Relaxed structures from a DFT study of the C11b MoSi2(110) / 28.2 O atoms per nm² / C11b MoSi2(110) junction

They can include metastable forms and reference structures, such as a clean host or a free molecule. Learned potentials proposed many of the starting structures, and made any amorphous part.

The stack (Mo42O20Si84), relaxed in r2SCAN under constraints:
146
Lattice="9.0348 0 0 4.4962 7.8366 0 0 0 42" pbc="T T F"
Si 1.114 0.645 6.5
Si 5.632 0.645 6.5
Mo 3.383 1.959 6.5
Mo 7.9 1.959 6.5
Si 5.651 3.273 6.5
Si 10.169 3.273 6.5
Si 3.362 4.564 6.5
Si 7.88 4.564 6.5
Mo 5.631 5.877 6.5
Mo 10.148 5.877 6.5
Si 7.899 7.191 6.5
Si 12.417 7.191 6.5
Mo 0 0 8.764
Mo 4.517 0 8.764
Si 2.268 1.314 8.764
Si 6.786 1.314 8.764
Si 4.497 2.604 8.764
Si 9.014 2.604 8.764
Mo 2.248 3.918 8.764
Mo 6.765 3.918 8.764
Si 4.517 5.232 8.764
Si 9.034 5.232 8.764
Si 6.745 6.523 8.764
Si 11.262 6.523 8.764
Si 5.639 0.646 11.044
Mo 3.376 1.954 10.994
Mo 7.905 1.971 10.991
Si 5.636 3.267 11.014
Si 10.157 3.268 11.035
Si 3.369 4.566 11.05
Si 7.898 4.579 11.043
Mo 5.64 5.874 10.995
Mo 10.152 5.881 10.997
Si 7.884 7.184 11.049
Si 1.126 0.649 11.073
Si 12.421 7.19 11.055
Mo 4.524 0.025 13.214
Mo 2.257 3.923 13.213
Mo 6.751 3.911 13.201
Mo 13.527 7.834 13.209
Si 6.82 1.299 13.284
Si 4.491 2.611 13.277
Si 9.04 2.609 13.325
Si 4.492 5.258 13.317
Si 11.288 6.527 13.327
Si 2.26 1.311 13.412
Si 9.044 5.259 13.361
Si 6.748 6.539 13.399
Si 5.667 0.735 15.346
Si 5.633 3.257 15.439
Si 3.302 4.53 15.436
Si 7.861 4.578 15.431
Mo 3.412 1.968 15.505
Mo 7.896 2.022 15.481
Mo 5.607 5.744 15.539
Mo 10.115 5.94 15.533
O 9.35 1.53 16.715
O 5.464 6.782 17.143
O 2.789 0.822 17.43
Si 1.126 0.473 17.599
O 9.288 6.794 17.702
Si 9.764 5.127 17.824
Si 4.061 0.251 18.375
O 8.488 4.261 18.378
O 5.008 1.548 18.549
O 4.153 4.063 19.049
O 10.743 4.973 19.116
O 0.725 0.601 19.163
Si 5.062 2.818 19.582
O 6.564 3.311 19.702
O 7.996 7.634 19.801
Si 8.039 3.888 19.888
Si 3.113 5.014 19.88
O 12.492 6.605 19.926
Si 4.743 7.455 20.352
O 8.91 2.8 20.653
O 5.883 6.371 20.69
O 8.157 5.2 20.828
Si 7.456 6.628 20.941
O 4.546 2.319 21.023
O 3.084 4.456 21.394
O 9.047 0.512 21.723
O 2.078 2.111 21.715
Si 9.513 2.182 22.029
Si 3.447 2.968 22.078
O 7.648 7.273 22.396
Mo 4.321 0.208 23.803
Mo 8.79 0.192 23.84
Si 6.508 1.555 24.396
Si 6.576 4.158 24.39
Si 4.267 5.445 24.352
Si 8.83 5.388 24.448
Mo 4.234 2.818 24.503
Mo 8.816 2.786 24.46
Si 11.074 4.171 24.473
Mo 6.567 6.776 24.458
Mo 11.061 6.814 24.519
Si 2.035 1.509 24.559
Si 7.704 7.41 26.578
Si 12.213 7.407 26.625
Mo 0.894 0.851 26.705
Mo 5.424 0.873 26.706
Si 3.185 2.171 26.696
Si 7.684 2.16 26.664
Si 5.429 3.491 26.678
Si 9.928 3.475 26.687
Mo 3.163 4.781 26.716
Mo 7.679 4.789 26.699
Si 5.405 6.11 26.666
Si 9.943 6.12 26.701
Si 4.308 0.217 28.927
Si 8.827 0.215 28.94
Si 2.026 1.502 28.93
Si 6.546 1.511 28.926
Si 6.559 4.136 28.944
Si 11.077 4.136 28.946
Si 4.28 5.434 28.942
Si 8.792 5.436 28.94
Mo 4.294 2.826 28.968
Mo 8.813 2.825 28.964
Mo 6.544 6.74 28.96
Mo 11.061 6.744 28.962
Mo 0.912 0.864 31.208
Mo 5.429 0.864 31.208
Si 3.18 2.178 31.208
Si 7.698 2.178 31.208
Si 5.409 3.469 31.208
Si 9.926 3.469 31.208
Mo 3.16 4.783 31.208
Mo 7.677 4.783 31.208
Si 5.428 6.096 31.208
Si 9.946 6.096 31.208
Si 7.657 7.387 31.208
Si 12.174 7.387 31.208
Si 4.315 0.219 33.472
Si 8.832 0.219 33.472
Si 2.026 1.51 33.472
Si 6.543 1.51 33.472
Mo 4.294 2.824 33.472
Mo 8.812 2.824 33.472
Si 6.563 4.137 33.472
Si 11.08 4.137 33.472
Si 4.274 5.428 33.472
Si 8.791 5.428 33.472
Mo 6.542 6.742 33.472
Mo 11.06 6.742 33.472

The stack (Mo43O20Si86, net moment 1.5 μB), relaxed in r2SCAN under constraints:
149
Lattice="9.0348 0 0 4.4962 7.8366 0 0 0 42" pbc="T T F"
Si 1.114 0.645 6.5
Si 5.632 0.645 6.5
Mo 3.383 1.959 6.5
Mo 7.9 1.959 6.5
Si 5.651 3.273 6.5
Si 10.169 3.273 6.5
Si 3.362 4.564 6.5
Si 7.88 4.564 6.5
Mo 5.631 5.877 6.5
Mo 10.148 5.877 6.5
Si 7.899 7.191 6.5
Si 12.417 7.191 6.5
Mo 0 0 8.764
Mo 4.517 0 8.764
Si 2.268 1.314 8.764
Si 6.786 1.314 8.764
Si 4.497 2.604 8.764
Si 9.014 2.604 8.764
Mo 2.248 3.918 8.764
Mo 6.765 3.918 8.764
Si 4.517 5.232 8.764
Si 9.034 5.232 8.764
Si 6.745 6.523 8.764
Si 11.262 6.523 8.764
Si 1.112 0.648 11.044
Si 5.643 0.645 11.027
Mo 3.378 1.958 11.017
Mo 7.898 1.965 11.01
Si 5.644 3.269 11.031
Si 10.161 3.268 11.045
Si 3.37 4.577 11.027
Si 7.89 4.567 11.013
Mo 5.634 5.874 11.015
Mo 10.15 5.878 10.998
Si 7.891 7.187 11.043
Si 12.415 7.195 11.059
Mo 8.992 0.003 13.263
Si 4.464 2.584 13.266
Si 9.034 2.575 13.321
Mo 6.763 3.902 13.253
Mo 11.284 3.93 13.257
Si 9.017 5.224 13.298
Si 6.716 6.548 13.311
Si 11.278 6.533 13.29
Mo 9.018 7.82 13.256
Si 2.233 1.29 13.352
Si 6.747 1.316 13.352
Si 4.508 5.218 13.35
Mo 3.355 1.919 15.488
Mo 5.626 3.23 15.509
Si 10.207 3.313 15.482
Mo 5.653 5.823 15.485
Mo 10.128 5.857 15.48
Si 7.899 7.151 15.463
Si 5.634 0.568 15.64
Mo 7.949 2.009 15.572
Si 3.313 4.551 15.645
Si 7.896 4.595 15.61
Si 12.466 7.135 15.656
O 4.552 7.086 17.089
O 8.573 1.746 17.416
O 2.112 0.848 17.807
Si 0.491 0.596 17.966
Si 9.467 5.786 17.979
O 8.362 4.611 18.447
O 8.777 7.245 18.384
Si 3.396 0.656 18.83
O 4.147 2.08 18.759
O 10.624 5.591 19.116
O 4.009 4.678 19.479
O 9.342 0.553 19.57
O 6.262 3.249 19.572
Si 4.658 3.218 19.809
Si 7.517 4.256 19.782
Si 11.789 5.453 20.188
O 6.805 5.65 20.21
O 2.942 0.387 20.351
O 12.129 6.937 20.732
O 8.471 3.661 20.943
Si 8.844 0.081 21.016
Si 6.996 6.913 21.166
O 4.159 2.812 21.301
O 11.416 4.696 21.549
O 5.545 7.232 21.842
O 8.306 1.268 22.017
O 1.519 2.459 22.096
Si 8.95 2.865 22.292
Si 2.939 3.342 22.316
O 8.099 6.53 22.27
Mo 8.177 6.077 24.077
Mo 8.125 0.862 24.171
Si 3.659 0.866 24.748
Si 5.864 2.182 24.671
Mo 8.19 3.49 24.737
Si 5.93 4.77 24.7
Si 3.617 6.066 24.695
Si 1.371 2.115 24.78
Mo 3.596 3.457 24.797
Si 10.422 4.789 24.756
Mo 5.872 7.371 24.781
Mo 10.412 7.401 24.812
Si 7.044 0.21 26.922
Si 7.026 2.798 26.95
Si 4.751 6.744 26.943
Si 9.25 6.722 26.92
Si 2.508 0.178 26.963
Mo 4.757 1.515 27.012
Mo 9.262 1.5 26.999
Si 2.502 2.822 26.975
Si 4.769 4.129 26.962
Si 9.255 4.135 26.955
Mo 7.018 5.426 27
Mo 11.537 5.424 27.016
Si 3.644 0.86 29.228
Si 8.159 0.861 29.223
Si 1.359 2.157 29.225
Si 5.885 2.16 29.23
Si 5.897 4.78 29.218
Si 10.41 4.782 29.227
Si 3.616 6.077 29.231
Si 8.134 6.076 29.224
Mo 3.628 3.468 29.267
Mo 8.147 3.469 29.259
Mo 5.877 7.388 29.254
Mo 10.395 7.389 29.251
Si 2.495 0.198 31.5
Si 7.012 0.198 31.5
Mo 4.764 1.512 31.5
Mo 9.281 1.512 31.5
Si 2.515 2.825 31.5
Si 7.032 2.825 31.5
Si 4.743 4.116 31.5
Si 9.261 4.116 31.5
Mo 7.012 5.43 31.5
Mo 11.529 5.43 31.5
Si 4.763 6.744 31.5
Si 9.28 6.744 31.5
Si 3.649 0.866 33.764
Si 8.167 0.866 33.764
Si 1.36 2.157 33.764
Si 5.878 2.157 33.764
Mo 3.629 3.471 33.764
Mo 8.146 3.471 33.764
Si 5.897 4.785 33.764
Si 10.415 4.785 33.764
Si 3.608 6.075 33.764
Si 8.126 6.075 33.764
Mo 5.877 7.389 33.764
Mo 10.394 7.389 33.764

One of the parted halves (Mo21OSi38), relaxed in r2SCAN with the first 24 atoms held:
60
Lattice="9.0348 0 0 4.4962 7.8366 0 0 0 42" pbc="T T F"
Si 1.114 0.645 6.5
Si 5.632 0.645 6.5
Mo 3.383 1.959 6.5
Mo 7.9 1.959 6.5
Si 5.651 3.273 6.5
Si 10.169 3.273 6.5
Si 3.362 4.564 6.5
Si 7.88 4.564 6.5
Mo 5.631 5.877 6.5
Mo 10.148 5.877 6.5
Si 7.899 7.191 6.5
Si 12.417 7.191 6.5
Mo 0 0 8.764
Mo 4.517 0 8.764
Si 2.268 1.314 8.764
Si 6.786 1.314 8.764
Si 4.497 2.604 8.764
Si 9.014 2.604 8.764
Mo 2.248 3.918 8.764
Mo 6.765 3.918 8.764
Si 4.517 5.232 8.764
Si 9.034 5.232 8.764
Si 6.745 6.523 8.764
Si 11.262 6.523 8.764
Si 1.118 0.648 11.025
Si 5.636 0.65 11.042
Mo 3.38 1.952 11.021
Mo 7.895 1.966 11.006
Si 5.643 3.267 11.036
Si 10.161 3.268 11.033
Si 3.371 4.569 11.025
Si 7.883 4.564 11.034
Mo 5.638 5.87 11.008
Mo 10.142 5.881 11.008
Si 7.891 7.188 11.031
Si 12.418 7.191 11.046
Mo 13.519 7.82 13.207
Mo 4.538 0.017 13.307
Si 2.252 1.301 13.284
Si 6.789 1.31 13.338
Si 4.504 2.606 13.343
Si 9.025 2.581 13.294
Mo 6.769 3.921 13.264
Mo 11.278 3.913 13.258
Si 4.521 5.235 13.307
Si 9.02 5.236 13.278
Si 11.284 6.54 13.295
Si 6.737 6.557 13.353
Mo 10.184 5.941 15.409
Mo 3.315 1.949 15.479
Mo 7.956 1.974 15.476
Si 10.144 3.509 15.508
Si 3.36 4.606 15.543
Si 7.895 4.586 15.522
Mo 5.66 5.838 15.467
Si 12.451 7.18 15.537
Si 5.649 3.278 15.592
Mo 5.634 0.697 15.696
Si 7.912 7.13 15.663
O 10.177 2.054 16.262

One of the parted halves (Mo22O19Si48), relaxed in r2SCAN with the first 24 atoms held:
89
Lattice="9.0348 0 0 4.4962 7.8366 0 0 0 42" pbc="T T F"
Si 3.133 0.943 31.657
Si 7.65 0.943 31.657
Mo 5.401 2.256 31.657
Mo 9.919 2.256 31.657
Si 3.152 3.57 31.657
Si 7.67 3.57 31.657
Si 5.381 4.861 31.657
Si 9.898 4.861 31.657
Mo 7.649 6.175 31.657
Mo 12.167 6.175 31.657
Si 5.4 7.489 31.657
Si 9.918 7.489 31.657
Mo 2.018 0.297 33.921
Mo 6.536 0.297 33.921
Si 4.287 1.611 33.921
Si 8.804 1.611 33.921
Si 1.998 2.902 33.921
Si 6.515 2.902 33.921
Mo 4.266 4.216 33.921
Mo 8.784 4.216 33.921
Si 6.535 5.529 33.921
Si 11.052 5.529 33.921
Si 4.246 6.82 33.921
Si 8.763 6.82 33.921
O 3.95 3.013 17.724
O 5.791 0.61 18.05
O 11.432 5.693 18.108
Si 5.093 2.05 18.533
Si 3.073 4.208 18.575
Si 10.762 7.037 18.875
O 6.259 3.101 18.988
O 10.846 3.364 19.2
O 4.27 4.764 19.528
O 6.921 5.519 19.532
O 9.374 6.484 19.492
O 4.347 1.736 19.905
Si 5.821 4.395 19.879
O 9.47 1.094 20.118
O 11.775 7.506 20.062
Si 10.167 2.54 20.443
Si 8.03 6.347 20.361
O 7.355 7.742 20.77
Si 8.518 0.093 21.038
Si 3.551 1.288 21.205
O 9.093 3.481 21.188
O 2.347 2.325 21.499
O 5.766 4.231 21.51
O 4.583 6.521 21.669
O 8.378 5.744 21.817
O 8.153 1.013 22.326
O 4.578 1.233 22.424
Si 8.749 4.346 22.531
Si 4.765 5.097 22.518
Mo 8.737 1.498 24.107
Mo 4.275 1.585 24.265
Mo 4.276 4.288 24.823
Si 1.972 2.889 24.861
Si 6.503 2.913 24.904
Mo 8.77 4.162 24.897
Si 6.559 5.574 24.855
Si 11.029 5.552 24.893
Si 8.7 6.847 24.897
Mo 1.974 0.337 24.976
Mo 6.504 0.325 24.992
Si 4.219 6.89 24.955
Si 3.17 0.966 27.052
Si 7.69 0.963 27.069
Mo 5.392 2.269 27.141
Si 7.664 3.545 27.133
Si 3.153 3.555 27.107
Si 5.392 4.87 27.099
Si 9.914 4.862 27.131
Mo 9.919 2.272 27.154
Mo 7.666 6.157 27.156
Mo 12.178 6.166 27.156
Si 5.403 7.511 27.162
Si 9.904 7.505 27.16
Mo 2.022 0.296 29.404
Mo 6.538 0.298 29.401
Si 4.28 1.612 29.388
Si 8.801 1.613 29.391
Si 2.002 2.9 29.367
Si 6.514 2.901 29.375
Mo 4.267 4.216 29.407
Mo 8.783 4.218 29.413
Si 6.529 5.523 29.396
Si 11.049 5.524 29.405
Si 4.25 6.823 29.394
Si 8.765 6.824 29.394

One of the parted halves (Mo21O3Si39), relaxed in r2SCAN with the first 24 atoms held:
63
Lattice="9.0348 0 0 4.4962 7.8366 0 0 0 42" pbc="T T F"
Si 1.114 0.645 6.5
Si 5.632 0.645 6.5
Mo 3.383 1.959 6.5
Mo 7.9 1.959 6.5
Si 5.651 3.273 6.5
Si 10.169 3.273 6.5
Si 3.362 4.564 6.5
Si 7.88 4.564 6.5
Mo 5.631 5.877 6.5
Mo 10.148 5.877 6.5
Si 7.899 7.191 6.5
Si 12.417 7.191 6.5
Mo 0 0 8.764
Mo 4.517 0 8.764
Si 2.268 1.314 8.764
Si 6.786 1.314 8.764
Si 4.497 2.604 8.764
Si 9.014 2.604 8.764
Mo 2.248 3.918 8.764
Mo 6.765 3.918 8.764
Si 4.517 5.232 8.764
Si 9.034 5.232 8.764
Si 6.745 6.523 8.764
Si 11.262 6.523 8.764
Si 1.118 0.644 11.028
Si 5.641 0.65 11.037
Mo 3.385 1.963 11.009
Mo 7.894 1.959 11.01
Si 5.646 3.268 11.043
Si 10.161 3.268 11.023
Si 3.373 4.57 11.031
Si 7.882 4.567 11.034
Mo 5.631 5.872 11.007
Mo 10.149 5.872 11.01
Si 12.404 7.188 11.038
Si 7.899 7.188 11.053
Mo 9.021 0.002 13.245
Mo 2.259 3.916 13.243
Mo 9.004 7.825 13.242
Si 2.278 1.315 13.277
Si 4.511 2.591 13.317
Si 9.023 2.605 13.276
Mo 6.755 3.937 13.291
Si 4.502 5.243 13.304
Si 9.028 5.231 13.292
Si 6.746 6.541 13.311
Si 11.23 6.55 13.342
Si 6.767 1.307 13.359
Si 1.203 0.626 15.424
Mo 7.976 1.895 15.445
Mo 3.388 1.955 15.46
Si 10.18 3.227 15.48
Si 3.374 4.47 15.55
Mo 10.115 5.788 15.476
Mo 5.638 5.908 15.47
Si 12.418 6.903 15.536
Si 5.712 3.129 15.609
Si 7.955 4.441 15.572
Si 7.989 7.171 15.58
O 7.592 0.297 16.636
Mo 5.529 0.636 16.594
O 6.539 4.371 16.657
O 5.188 0.74 18.232

One of the parted halves (Mo22O17Si47), relaxed in r2SCAN with the first 24 atoms held:
86
Lattice="9.0348 0 0 4.4962 7.8366 0 0 0 42" pbc="T T F"
Si 3.133 0.943 31.657
Si 7.65 0.943 31.657
Mo 5.401 2.256 31.657
Mo 9.919 2.256 31.657
Si 3.152 3.57 31.657
Si 7.67 3.57 31.657
Si 5.381 4.861 31.657
Si 9.898 4.861 31.657
Mo 7.649 6.175 31.657
Mo 12.167 6.175 31.657
Si 5.4 7.489 31.657
Si 9.918 7.489 31.657
Mo 2.018 0.297 33.921
Mo 6.536 0.297 33.921
Si 4.287 1.611 33.921
Si 8.804 1.611 33.921
Si 1.998 2.902 33.921
Si 6.515 2.902 33.921
Mo 4.266 4.216 33.921
Mo 8.784 4.216 33.921
Si 6.535 5.529 33.921
Si 11.052 5.529 33.921
Si 4.246 6.82 33.921
Si 8.763 6.82 33.921
O 5.175 3.982 17.877
O 7.433 5.101 18.929
Si 5.853 4.988 19.002
Si 4.36 3.21 19.097
O 2.833 3.726 19.103
O 5.311 6.495 19.225
O 4.436 1.645 19.392
O 9.736 4.941 19.802
O 11.836 6.347 19.812
Si 11.28 4.856 20.095
O 5.231 4.05 20.234
Si 8.341 5.593 20.172
O 8.401 7.177 20.337
Si 4.211 6.886 20.362
O 8.718 0.626 20.603
O 2.167 1.328 20.642
Si 3.722 0.896 20.663
Si 9.827 1.438 21.461
O 9.236 2.935 21.55
O 2.621 4.472 21.642
O 7.81 5.005 21.589
O 4.543 6.173 21.795
O 4.326 1.335 22.092
Si 8.61 4.01 22.609
Si 3.879 4.918 22.621
O 0.965 0.859 22.961
Mo 4.337 1.552 23.994
Mo 8.798 1.605 24.447
Mo 2.027 0.32 24.881
Si 6.469 2.909 24.882
Mo 4.247 4.227 24.884
Si 6.546 5.553 24.862
Si 11 5.572 24.904
Si 4.175 6.845 24.93
Si 8.737 6.878 24.855
Mo 6.495 0.349 24.965
Si 2.059 2.938 24.964
Mo 8.773 4.186 24.953
Si 3.18 0.959 27.041
Si 7.674 0.958 27.062
Mo 9.908 2.237 27.115
Si 3.16 3.548 27.139
Si 7.65 3.543 27.143
Si 5.399 4.862 27.115
Mo 7.659 6.181 27.132
Si 5.403 7.497 27.127
Si 9.909 7.515 27.143
Mo 5.393 2.272 27.173
Si 9.915 4.876 27.167
Mo 12.175 6.153 27.152
Mo 2.022 0.299 29.398
Mo 6.539 0.292 29.401
Si 4.281 1.608 29.39
Si 8.802 1.607 29.383
Si 2.002 2.894 29.388
Si 6.512 2.898 29.38
Mo 4.265 4.222 29.41
Mo 8.787 4.212 29.406
Si 6.533 5.528 29.395
Si 11.05 5.528 29.409
Si 4.252 6.826 29.391
Si 8.764 6.826 29.392

One of the parted halves (Mo21O19Si48), relaxed in r2SCAN with the first 24 atoms held:
88
Lattice="9.0348 0 0 4.4962 7.8366 0 0 0 42" pbc="T T F"
Si 1.114 0.645 6.5
Si 5.632 0.645 6.5
Mo 3.383 1.959 6.5
Mo 7.9 1.959 6.5
Si 5.651 3.273 6.5
Si 10.169 3.273 6.5
Si 3.362 4.564 6.5
Si 7.88 4.564 6.5
Mo 5.631 5.877 6.5
Mo 10.148 5.877 6.5
Si 7.899 7.191 6.5
Si 12.417 7.191 6.5
Mo 0 0 8.764
Mo 4.517 0 8.764
Si 2.268 1.314 8.764
Si 6.786 1.314 8.764
Si 4.497 2.604 8.764
Si 9.014 2.604 8.764
Mo 2.248 3.918 8.764
Mo 6.765 3.918 8.764
Si 4.517 5.232 8.764
Si 9.034 5.232 8.764
Si 6.745 6.523 8.764
Si 11.262 6.523 8.764
Si 1.114 0.649 11.019
Si 5.637 0.648 11.04
Mo 3.38 1.957 11.019
Mo 7.896 1.963 11.011
Si 5.649 3.263 11.037
Si 10.159 3.27 11.031
Si 3.37 4.571 11.018
Si 7.881 4.562 11.032
Mo 5.637 5.869 11.012
Mo 10.139 5.879 11.012
Si 7.896 7.191 11.038
Si 12.417 7.194 11.05
Mo 13.519 7.825 13.224
Mo 4.536 0.007 13.3
Si 2.247 1.308 13.284
Si 4.505 2.599 13.312
Si 9.021 2.562 13.307
Mo 6.772 3.913 13.271
Mo 11.282 3.942 13.254
Si 4.513 5.223 13.31
Si 9.017 5.219 13.295
Si 6.716 6.537 13.311
Si 11.275 6.554 13.278
Si 6.763 1.292 13.383
Si 7.841 7.158 15.448
Mo 3.286 1.933 15.48
Mo 7.958 1.928 15.549
Si 5.647 3.25 15.544
Si 10.145 3.425 15.464
Si 3.323 4.569 15.547
Mo 5.648 5.819 15.455
Mo 10.136 5.961 15.524
Si 12.451 7.192 15.511
Si 7.877 4.563 15.569
Mo 5.625 0.647 15.983
O 2.461 1.698 17.622
Si 9.647 1.723 17.626
O 4.952 0.468 18.017
Si 9.527 6.543 18.017
O 9.261 3.146 18.409
Si 3.832 1.571 18.547
O 4.709 2.947 18.634
O 8.044 6.26 18.72
O 9.338 0.537 18.765
O 10.483 6.141 19.3
O 3.845 5.273 19.404
Si 4.911 4.115 19.758
O 6.325 4.829 19.948
O 3.408 1.03 19.978
Si 9.255 3.261 20.025
Si 7.673 5.7 20.203
Si 8.821 0.568 20.32
Si 11.704 5.913 20.324
O 1.782 2.998 20.353
O 8.321 2.079 20.623
O 8.76 4.619 20.694
O 12.156 7.395 20.768
O 4.459 3.401 21.142
O 1.056 0.264 21.255
Si 2.634 0.546 21.307
O 7.675 6.833 21.394
Si 2.884 3.308 21.508
O 11.543 4.934 21.666
O 2.828 1.855 22.334

One of the parted halves (Mo22OSi38), relaxed in r2SCAN with the first 24 atoms held:
61
Lattice="9.0348 0 0 4.4962 7.8366 0 0 0 42" pbc="T T F"
Si 3.133 0.943 31.657
Si 7.65 0.943 31.657
Mo 5.401 2.256 31.657
Mo 9.919 2.256 31.657
Si 3.152 3.57 31.657
Si 7.67 3.57 31.657
Si 5.381 4.861 31.657
Si 9.898 4.861 31.657
Mo 7.649 6.175 31.657
Mo 12.167 6.175 31.657
Si 5.4 7.489 31.657
Si 9.918 7.489 31.657
Mo 2.018 0.297 33.921
Mo 6.536 0.297 33.921
Si 4.287 1.611 33.921
Si 8.804 1.611 33.921
Si 1.998 2.902 33.921
Si 6.515 2.902 33.921
Mo 4.266 4.216 33.921
Mo 8.784 4.216 33.921
Si 6.535 5.529 33.921
Si 11.052 5.529 33.921
Si 4.246 6.82 33.921
Si 8.763 6.82 33.921
O 0.884 0.689 23.166
Mo 8.85 1.557 24.357
Si 6.537 2.896 24.713
Si 8.755 6.778 24.746
Mo 4.278 1.563 24.811
Si 1.993 2.988 24.824
Mo 2.011 0.285 24.886
Mo 6.577 0.274 24.942
Si 6.546 5.512 24.895
Si 11.04 5.522 24.915
Mo 4.264 4.188 24.97
Mo 8.768 4.206 24.982
Si 4.179 6.752 24.952
Si 3.133 0.932 27.125
Si 7.687 0.946 27.068
Mo 5.383 2.246 27.131
Mo 9.908 2.244 27.121
Si 7.664 3.542 27.096
Si 3.139 3.561 27.103
Si 5.391 4.862 27.133
Si 9.897 4.865 27.135
Si 5.401 7.489 27.119
Si 9.905 7.49 27.106
Mo 7.644 6.171 27.158
Mo 12.158 6.165 27.187
Mo 2.022 0.298 29.409
Mo 6.538 0.303 29.404
Si 4.286 1.607 29.383
Si 8.804 1.606 29.371
Si 2 2.898 29.383
Si 6.523 2.898 29.402
Mo 4.271 4.209 29.408
Mo 8.785 4.212 29.402
Si 6.53 5.525 29.387
Si 11.042 5.523 29.404
Si 4.25 6.824 29.395
Si 8.772 6.824 29.394

One of the parted halves (Mo21O20Si48), relaxed in r2SCAN with the first 24 atoms held:
89
Lattice="9.0348 0 0 4.4962 7.8366 0 0 0 42" pbc="T T F"
Si 1.114 0.645 6.5
Si 5.632 0.645 6.5
Mo 3.383 1.959 6.5
Mo 7.9 1.959 6.5
Si 5.651 3.273 6.5
Si 10.169 3.273 6.5
Si 3.362 4.564 6.5
Si 7.88 4.564 6.5
Mo 5.631 5.877 6.5
Mo 10.148 5.877 6.5
Si 7.899 7.191 6.5
Si 12.417 7.191 6.5
Mo 0 0 8.764
Mo 4.517 0 8.764
Si 2.268 1.314 8.764
Si 6.786 1.314 8.764
Si 4.497 2.604 8.764
Si 9.014 2.604 8.764
Mo 2.248 3.918 8.764
Mo 6.765 3.918 8.764
Si 4.517 5.232 8.764
Si 9.034 5.232 8.764
Si 6.745 6.523 8.764
Si 11.262 6.523 8.764
Si 1.116 0.642 11.047
Si 5.638 0.644 11.044
Mo 3.377 1.959 11.01
Mo 7.89 1.969 11.003
Si 5.642 3.266 11.025
Si 10.163 3.268 11.033
Si 3.37 4.575 11.025
Si 7.883 4.569 11.021
Mo 5.638 5.866 11.003
Mo 10.149 5.876 11.01
Si 7.894 7.189 11.054
Si 12.416 7.196 11.05
Mo 0.001 0.001 13.196
Mo 6.764 3.914 13.246
Si 2.265 1.289 13.336
Si 9.008 2.539 13.269
Si 4.504 2.592 13.284
Mo 11.276 3.928 13.263
Si 9.004 5.241 13.277
Si 4.51 5.262 13.309
Si 11.284 6.575 13.334
Mo 9.016 7.834 13.278
Si 6.752 1.27 13.369
Si 6.719 6.554 13.352
Si 9.958 3.507 15.311
Si 5.651 3.268 15.448
Mo 7.877 1.933 15.473
Mo 3.433 1.982 15.487
Si 3.337 4.639 15.475
Si 7.816 4.584 15.536
Mo 5.633 5.815 15.498
Mo 10.108 5.907 15.51
Si 7.872 7.2 15.531
Mo 5.673 0.653 16.036
Si 12.479 7.053 16.251
O 10.221 2.178 16.366
O 3.224 2.408 17.81
O 5.513 1.019 17.886
Si 1.576 2.452 17.972
Si 9.787 5.447 18.038
O 9.888 3.8 18.38
Si 12.496 6.558 18.728
O 0.992 1.223 18.792
Si 4.442 1.8 18.779
O 8.437 5.798 18.959
O 11.001 6.016 18.99
O 4.525 5.414 19.244
O 5.215 2.953 19.572
O 3.717 0.757 19.725
O 12.668 7.728 19.879
Si 9.408 0.829 20.246
Si 5.192 4.398 20.299
O 2.309 3.038 20.533
Si 8.127 5.531 20.526
O 6.672 4.856 20.673
O 1.564 0.177 21.123
O 8.926 2.099 21.138
Si 3.173 0.393 21.19
O 9.246 4.642 21.227
Si 9.976 3.288 21.455
O 8.245 6.795 21.531
O 4.383 4.164 21.721
Si 3.228 3.064 21.932
O 3.713 1.543 22.212
O 10.911 3.359 22.826

One of the parted halves (Mo22Si38), relaxed in r2SCAN with the first 24 atoms held:
60
Lattice="9.0348 0 0 4.4962 7.8366 0 0 0 42" pbc="T T F"
Si 3.133 0.943 31.657
Si 7.65 0.943 31.657
Mo 5.401 2.256 31.657
Mo 9.919 2.256 31.657
Si 3.152 3.57 31.657
Si 7.67 3.57 31.657
Si 5.381 4.861 31.657
Si 9.898 4.861 31.657
Mo 7.649 6.175 31.657
Mo 12.167 6.175 31.657
Si 5.4 7.489 31.657
Si 9.918 7.489 31.657
Mo 2.018 0.297 33.921
Mo 6.536 0.297 33.921
Si 4.287 1.611 33.921
Si 8.804 1.611 33.921
Si 1.998 2.902 33.921
Si 6.515 2.902 33.921
Mo 4.266 4.216 33.921
Mo 8.784 4.216 33.921
Si 6.535 5.529 33.921
Si 11.052 5.529 33.921
Si 4.246 6.82 33.921
Si 8.763 6.82 33.921
Si 2 2.918 24.63
Si 6.517 2.918 24.63
Si 4.211 6.765 24.732
Si 8.73 6.766 24.734
Mo 4.285 1.558 24.797
Mo 8.803 1.558 24.799
Si 6.535 5.521 24.89
Si 11.053 5.521 24.89
Mo 2.025 0.289 24.974
Mo 6.542 0.29 24.974
Mo 4.258 4.194 24.961
Mo 8.775 4.194 24.961
Si 3.129 0.929 27.137
Si 7.646 0.929 27.138
Mo 5.384 2.251 27.132
Mo 9.902 2.252 27.133
Si 3.138 3.56 27.087
Si 7.655 3.56 27.087
Si 5.384 4.864 27.12
Si 9.901 4.864 27.12
Si 5.378 7.469 27.106
Si 9.895 7.468 27.106
Mo 7.642 6.16 27.167
Mo 12.16 6.16 27.167
Mo 2.019 0.301 29.408
Mo 6.536 0.301 29.408
Si 4.284 1.608 29.379
Si 8.801 1.608 29.379
Si 2.003 2.903 29.4
Si 6.52 2.903 29.399
Mo 4.27 4.21 29.406
Mo 8.787 4.21 29.406
Si 6.528 5.524 29.383
Si 11.046 5.524 29.383
Si 4.253 6.821 29.393
Si 8.77 6.821 29.393
